Relaxed structures: I-42d CuAlSe2(101) on R-3m YOF(0001)

3 cells of CuAlSe2(101) on 8 of YOF(0001), with [11-1] along [10-10]; the film is strained by −0.6% and −3.2% in the plane and +1.8% along its normal. The learned potential PET-MAD placed the film on the substrate, for up to three pairs of terminations. DFT then relaxed up to 6 Å on each side of the interface, with the rest of the substrate held and the rest of the film rigid, and the same atoms of each slab alone.

The strained slab of I-42d CuAlSe2(101) alone (30 Al, 30 Cu and 60 Se atoms), relaxed in r2SCAN+rVV10:
120
Lattice="0 6.5576 0 -15.1441 0 0 0 0 38.4" pbc="T T F"
Se -10.364 0.015 7.013
Se -5.317 2.201 7.011
Se -0.27 4.387 7.011
Se -13.762 1.059 8.028
Se -8.712 3.245 8.026
Se -3.665 5.431 8.027
Al -5.491 0.291 8.251
Al -0.445 2.477 8.252
Al -10.538 4.663 8.254
Al -9.351 1.114 8.814
Al -4.305 3.299 8.814
Al -14.4 5.485 8.814
Se -2.331 2.095 9.578
Se -12.427 4.28 9.577
Se -7.378 6.467 9.578
Cu -12.96 1.984 10.075
Cu -7.914 4.173 10.073
Cu -2.864 6.357 10.074
Se -10.803 1.065 10.745
Se -5.757 3.252 10.745
Se -0.708 5.437 10.745
Cu -6.259 1.002 11.379
Cu -1.212 3.186 11.378
Cu -11.308 5.372 11.377
Se -14.322 2.092 12.052
Se -9.274 4.278 12.052
Se -4.226 6.464 12.052
Al -9.779 2.045 12.663
Al -4.731 4.231 12.663
Al -14.827 6.417 12.663
Se -7.747 0.973 13.296
Se -2.699 3.159 13.296
Se -12.795 5.345 13.296
Al -3.199 0.939 13.947
Al -13.295 3.125 13.947
Al -8.247 5.31 13.947
Se -11.256 2.051 14.545
Se -6.208 4.237 14.545
Se -1.16 6.423 14.545
Cu -6.741 2.006 15.215
Cu -1.693 4.192 15.215
Cu -11.789 6.378 15.215
Se -4.682 0.943 15.825
Se -14.778 3.129 15.825
Se -9.73 5.315 15.825
Cu -0.179 0.896 16.482
Cu -10.275 3.081 16.482
Cu -5.227 5.267 16.482
Se -8.215 2.035 17.109
Se -3.167 4.221 17.109
Se -13.263 6.407 17.109
Al -3.701 2.002 17.728
Al -13.797 4.187 17.728
Al -8.749 6.373 17.728
Se -1.669 0.929 18.361
Se -11.765 3.115 18.361
Se -6.717 5.301 18.361
Al -12.265 0.895 19.012
Al -7.217 3.081 19.012
Al -2.169 5.267 19.012
Se -5.178 2.007 19.61
Se -0.13 4.193 19.61
Se -10.226 6.379 19.61
Cu -0.663 1.963 20.28
Cu -10.76 4.148 20.28
Cu -5.712 6.334 20.28
Se -13.748 0.899 20.89
Se -8.7 3.085 20.89
Se -3.652 5.271 20.89
Cu -9.245 0.852 21.547
Cu -4.197 3.038 21.547
Cu -14.293 5.223 21.547
Se -2.137 1.991 22.174
Se -12.233 4.177 22.174
Se -7.185 6.363 22.174
Al -12.768 1.958 22.793
Al -7.719 4.144 22.793
Al -2.671 6.329 22.793
Se -10.735 0.886 23.426
Se -5.687 3.072 23.426
Se -0.639 5.257 23.426
Al -6.187 0.851 24.077
Al -1.139 3.037 24.077
Al -11.235 5.223 24.077
Se -14.245 1.963 24.675
Se -9.197 4.149 24.675
Se -4.149 6.335 24.675
Cu -9.73 1.919 25.345
Cu -4.682 4.104 25.345
Cu -14.778 6.29 25.345
Se -7.671 0.855 25.955
Se -2.623 3.041 25.955
Se -12.719 5.227 25.955
Cu -3.142 0.796 26.601
Cu -13.238 2.982 26.601
Cu -8.19 5.168 26.601
Se -11.187 1.935 27.246
Se -6.139 4.121 27.246
Se -1.091 6.307 27.246
Al -6.665 1.901 27.856
Al -1.617 4.087 27.856
Al -11.713 6.272 27.856
Se -4.644 0.755 28.459
Se -14.74 2.94 28.459
Se -9.692 5.126 28.459
Al -0.18 0.744 29.263
Al -10.276 2.93 29.263
Al -5.228 5.116 29.263
Se -8.215 1.709 29.675
Se -3.167 3.895 29.675
Se -13.263 6.081 29.675
Cu -3.052 1.485 30.032
Cu -13.149 3.671 30.032
Cu -8.101 5.857 30.032
Cu -12.288 1.328 30.6
Cu -7.24 3.514 30.6
Cu -2.192 5.7 30.6
Se -1.21 0.993 31.376
Se -11.306 3.179 31.376
Se -6.258 5.365 31.376

The interface (30 Al, 30 Cu, 48 F, 48 O, 60 Se and 48 Y atoms), relaxed in r2SCAN+rVV10:
264
Lattice="0 6.5576 0 -15.1441 0 0 0 0 57.6" pbc="T T F"
F -13.249 1.097 6.832
F -9.463 1.097 6.832
F -5.676 1.097 6.832
F -1.89 1.097 6.832
F -15.142 4.375 6.832
F -11.356 4.375 6.832
F -7.569 4.375 6.832
F -3.784 4.375 6.832
Y -11.358 2.186 7.894
Y -7.572 2.186 7.894
Y -3.786 2.186 7.894
Y 0 2.186 7.894
Y -13.251 5.464 7.894
Y -9.465 5.464 7.894
Y -5.679 5.464 7.894
Y -1.893 5.464 7.894
O -15.143 0 8.465
O -11.357 0 8.465
O -7.571 0 8.465
O -3.784 0 8.465
O -13.25 3.279 8.465
O -9.464 3.279 8.465
O -5.678 3.279 8.465
O -1.891 3.279 8.465
O -11.358 2.186 10.15
O -7.572 2.186 10.15
O -3.785 2.186 10.15
O 0.001 2.186 10.15
O -13.251 5.465 10.15
O -9.464 5.465 10.15
O -5.678 5.465 10.15
O -1.892 5.465 10.15
Y -11.359 0.001 10.713
Y -7.573 0.001 10.713
Y -3.787 0.001 10.713
Y -0.001 0.001 10.713
Y -13.252 3.279 10.713
Y -9.466 3.279 10.713
Y -5.68 3.279 10.713
Y -1.894 3.279 10.713
F -13.251 1.093 11.772
F -9.465 1.093 11.772
F -5.679 1.093 11.772
F -1.893 1.093 11.772
F -11.358 4.372 11.772
F -7.572 4.372 11.772
F -3.786 4.372 11.772
F 0 4.372 11.772
F -11.358 0 13.129
F -7.572 0 13.129
F -3.786 0 13.129
F 0 0 13.129
F -13.251 3.279 13.129
F -9.465 3.279 13.129
F -5.679 3.279 13.129
F -1.893 3.279 13.129
Y -13.251 1.093 14.175
Y -9.465 1.093 14.175
Y -5.679 1.093 14.175
Y -1.893 1.093 14.175
Y -11.358 4.372 14.175
Y -7.572 4.372 14.175
Y -3.786 4.372 14.175
Y 0 4.372 14.175
O -11.358 2.186 14.731
O -7.572 2.186 14.731
O -3.786 2.186 14.731
O 0 2.186 14.731
O -13.251 5.465 14.731
O -9.465 5.465 14.731
O -5.679 5.465 14.731
O -1.893 5.465 14.731
O -13.251 1.093 16.448
O -9.465 1.093 16.448
O -5.679 1.093 16.448
O -1.893 1.093 16.448
O -11.358 4.372 16.448
O -7.572 4.372 16.448
O -3.786 4.372 16.448
O 0 4.372 16.448
Y -11.358 2.186 17.003
Y -7.572 2.186 17.003
Y -3.786 2.186 17.003
Y 0 2.186 17.003
Y -13.251 5.465 17.003
Y -9.465 5.465 17.003
Y -5.679 5.465 17.003
Y -1.893 5.465 17.003
F -11.358 0 18.05
F -7.572 0 18.05
F -3.786 0 18.05
F 0 0 18.05
F -13.251 3.279 18.05
F -9.465 3.279 18.05
F -5.679 3.279 18.05
F -1.893 3.279 18.05
F -11.354 2.189 19.408
F -7.571 2.179 19.408
F -3.784 2.185 19.409
F -0.001 2.191 19.415
F -13.248 5.461 19.409
F -9.469 5.46 19.413
F -5.677 5.467 19.407
F -1.89 5.461 19.409
Y -1.895 3.28 20.449
Y -15.134 0.01 20.46
Y -13.249 3.271 20.463
Y -9.459 3.279 20.457
Y -5.679 3.277 20.458
Y -7.568 6.548 20.452
Y -11.361 6.556 20.453
Y -3.787 6.553 20.457
O -13.24 1.093 21.009
O -9.464 1.091 21.015
O -5.676 1.095 21.021
O -1.896 1.082 21.014
O -15.136 4.384 21.024
O -11.366 4.364 21.03
O -7.565 4.362 21.008
O -3.79 4.373 21.015
O -15.113 0.044 22.714
O -11.373 0.003 22.699
O -13.265 3.242 22.73
O -9.447 3.294 22.701
O -5.674 3.287 22.714
O -1.904 3.271 22.67
O -7.565 6.527 22.682
O -3.795 6.547 22.717
Y -13.223 1.078 23.288
Y -9.456 1.089 23.253
Y -5.681 1.085 23.267
Y -1.905 1.1 23.259
Y -11.354 4.366 23.27
Y -7.568 4.372 23.278
Y -3.78 4.36 23.268
Y 0.001 4.38 23.256
F -1.808 5.443 24.207
F -7.549 2.094 24.26
F -11.273 2.214 24.308
F -3.78 2.204 24.34
F -13.249 5.419 24.332
F -9.511 5.519 24.304
F -0.188 2.252 24.44
F -5.721 5.479 24.381
Se -13.237 1.42 26.597
Se -8.27 3.681 26.615
Se -3.267 5.877 26.589
Cu -0.238 2.035 26.958
Cu -5.376 6.341 27.139
Cu -10.35 4.234 27.216
Cu -14.226 6.312 27.847
Cu -9.149 1.935 27.858
Cu -4.049 4.09 27.852
Se -2.162 2.532 28.103
Se -7.296 0.361 28.182
Se -12.346 4.709 28.171
Al -2.708 0.245 28.667
Al -12.787 2.395 28.679
Al -7.738 4.613 28.702
Se -5.674 3.587 29.438
Se -0.661 5.768 29.443
Se -10.736 1.384 29.456
Al -6.125 1.329 30.043
Al -1.082 3.494 30.026
Al -11.179 5.673 30.039
Se -4.088 0.269 30.64
Se -14.19 2.436 30.638
Se -9.143 4.616 30.656
Cu -14.699 0.203 31.322
Cu -9.648 2.384 31.334
Cu -4.594 4.589 31.326
Se -7.602 1.306 31.923
Se -2.554 3.492 31.923
Se -12.65 5.677 31.923
Cu -3.098 1.258 32.58
Cu -13.194 3.444 32.58
Cu -8.146 5.63 32.58
Se -1.038 0.212 33.206
Se -11.134 2.398 33.206
Se -6.086 4.583 33.206
Al -11.669 0.178 33.825
Al -6.62 2.364 33.825
Al -1.573 4.55 33.825
Se -4.588 1.292 34.458
Se -14.684 3.478 34.458
Se -9.636 5.664 34.458
Al -0.04 1.258 35.11
Al -10.136 3.443 35.11
Al -5.088 5.629 35.11
Se -13.146 0.184 35.708
Se -8.098 2.37 35.708
Se -3.05 4.556 35.708
Cu -8.631 0.139 36.377
Cu -3.583 2.325 36.377
Cu -13.679 4.511 36.377
Se -1.524 1.262 36.988
Se -11.62 3.448 36.988
Se -6.572 5.633 36.988
Cu -12.164 1.214 37.645
Cu -7.116 3.4 37.645
Cu -2.068 5.586 37.645
Se -10.104 0.168 38.272
Se -5.056 2.354 38.272
Se -0.008 4.54 38.272
Al -5.591 0.134 38.89
Al -0.543 2.32 38.89
Al -10.639 4.506 38.89
Se -13.654 1.248 39.523
Se -8.606 3.434 39.523
Se -3.558 5.62 39.523
Al -9.106 1.214 40.174
Al -4.058 3.4 40.174
Al -14.154 5.585 40.174
Se -7.068 0.14 40.773
Se -2.02 2.326 40.773
Se -12.116 4.512 40.773
Cu -2.553 0.095 41.442
Cu -12.649 2.281 41.442
Cu -7.601 4.467 41.442
Se -10.59 1.218 42.053
Se -5.542 3.404 42.053
Se -0.494 5.59 42.053
Cu -6.086 1.17 42.71
Cu -1.038 3.356 42.71
Cu -11.134 5.542 42.71
Se -4.026 0.124 43.336
Se -14.122 2.31 43.336
Se -9.074 4.496 43.336
Al -14.657 0.091 43.955
Al -9.609 2.276 43.955
Al -4.561 4.462 43.955
Se -7.576 1.204 44.588
Se -2.528 3.39 44.588
Se -12.624 5.576 44.588
Al -3.028 1.17 45.239
Al -13.124 3.356 45.239
Al -8.076 5.542 45.239
Se -0.999 0.076 45.821
Se -11.095 2.262 45.821
Se -6.047 4.448 45.821
Cu -11.543 0.018 46.542
Cu -6.495 2.203 46.542
Cu -1.447 4.389 46.542
Se -4.478 1.067 47.123
Se -14.574 3.253 47.123
Se -9.526 5.439 47.123
Cu -0.175 1.02 47.877
Cu -10.271 3.206 47.877
Cu -5.223 5.392 47.877
Se -8.121 2.169 48.282
Se -3.074 4.355 48.282
Se -13.169 6.541 48.282
Al -3.472 2.1 49.065
Al -13.569 4.286 49.065
Al -8.521 6.472 49.065
Al -11.561 1.099 49.57
Al -6.513 3.285 49.57
Al -1.465 5.471 49.57
Se -1.434 1.205 49.881
Se -11.53 3.39 49.881
Se -6.482 5.576 49.881
Se -4.987 2.147 50.842
Se -15.083 4.333 50.842
Se -10.035 6.519 50.842

The strained slab of I-42d CuAlSe2(101) alone (30 Al, 30 Cu and 60 Se atoms), relaxed in r2SCAN+rVV10:
120
Lattice="0 6.5576 0 -15.1441 0 0 0 0 38.4" pbc="T T F"
Se -13.288 1.476 7.035
Se -8.24 3.662 7.035
Se -3.192 5.848 7.035
Cu -0.186 2.01 7.775
Cu -10.282 4.196 7.775
Cu -5.234 6.382 7.775
Cu -9.07 1.959 8.389
Cu -4.022 4.144 8.389
Cu -14.118 6.33 8.389
Se -7.238 0.326 8.713
Se -2.19 2.512 8.713
Se -12.286 4.698 8.713
Al -2.667 0.183 9.16
Al -12.763 2.369 9.16
Al -7.715 4.554 9.16
Se -10.698 1.368 9.949
Se -5.65 3.554 9.949
Se -0.602 5.74 9.949
Al -6.074 1.289 10.578
Al -1.026 3.475 10.578
Al -11.122 5.661 10.578
Se -4.036 0.222 11.161
Se -14.132 2.408 11.161
Se -9.085 4.593 11.161
Cu -14.663 0.179 11.844
Cu -9.615 2.365 11.844
Cu -4.567 4.55 11.844
Se -7.563 1.278 12.449
Se -2.515 3.464 12.449
Se -12.611 5.649 12.449
Cu -3.06 1.23 13.106
Cu -13.156 3.416 13.106
Cu -8.108 5.602 13.106
Se -0.999 0.184 13.732
Se -11.095 2.37 13.732
Se -6.047 4.556 13.732
Al -11.63 0.15 14.351
Al -6.582 2.336 14.351
Al -1.534 4.522 14.351
Se -4.55 1.264 14.984
Se -14.646 3.45 14.984
Se -9.598 5.636 14.984
Al -0.002 1.23 15.635
Al -10.098 3.415 15.635
Al -5.05 5.601 15.635
Se -13.107 0.156 16.233
Se -8.059 2.342 16.233
Se -3.011 4.528 16.233
Cu -8.592 0.111 16.903
Cu -3.544 2.297 16.903
Cu -13.64 4.483 16.903
Se -1.485 1.234 17.514
Se -11.581 3.42 17.514
Se -6.533 5.606 17.514
Cu -12.126 1.186 18.17
Cu -7.078 3.372 18.17
Cu -2.03 5.558 18.17
Se -10.066 0.14 18.797
Se -5.018 2.326 18.797
Se -15.114 4.512 18.797
Al -5.552 0.107 19.416
Al -0.504 2.292 19.416
Al -10.6 4.478 19.416
Se -13.616 1.22 20.049
Se -8.568 3.406 20.049
Se -3.52 5.592 20.049
Al -9.068 1.186 20.7
Al -4.02 3.372 20.7
Al -14.116 5.557 20.7
Se -7.029 0.112 21.298
Se -1.981 2.298 21.298
Se -12.078 4.484 21.298
Cu -2.515 0.067 21.968
Cu -12.611 2.253 21.968
Cu -7.563 4.439 21.968
Se -10.552 1.19 22.579
Se -5.503 3.376 22.579
Se -0.456 5.562 22.579
Cu -6.048 1.143 23.235
Cu -1 3.328 23.235
Cu -11.096 5.514 23.235
Se -3.988 0.096 23.862
Se -14.084 2.282 23.862
Se -9.036 4.468 23.862
Al -14.619 0.063 24.481
Al -9.57 2.248 24.481
Al -4.522 4.434 24.481
Se -7.538 1.177 25.114
Se -2.49 3.362 25.114
Se -12.586 5.548 25.114
Al -2.99 1.142 25.765
Al -13.086 3.328 25.765
Al -8.038 5.514 25.765
Se -0.961 0.048 26.346
Se -11.057 2.234 26.346
Se -6.009 4.42 26.346
Cu -6.457 2.175 27.067
Cu -1.409 4.361 27.067
Cu -11.505 6.547 27.067
Se -4.44 1.039 27.649
Se -14.536 3.225 27.649
Se -9.488 5.411 27.649
Cu -0.137 0.993 28.403
Cu -10.233 3.178 28.403
Cu -5.185 5.364 28.403
Se -8.083 2.141 28.808
Se -3.035 4.327 28.808
Se -13.131 6.513 28.808
Al -3.434 2.072 29.591
Al -13.53 4.258 29.591
Al -8.482 6.444 29.591
Al -11.523 1.071 30.095
Al -6.474 3.257 30.095
Al -1.426 5.443 30.095
Se -1.395 1.177 30.407
Se -11.491 3.363 30.407
Se -6.443 5.548 30.407
Se -4.949 2.119 31.368
Se -15.045 4.305 31.368
Se -9.997 6.491 31.368
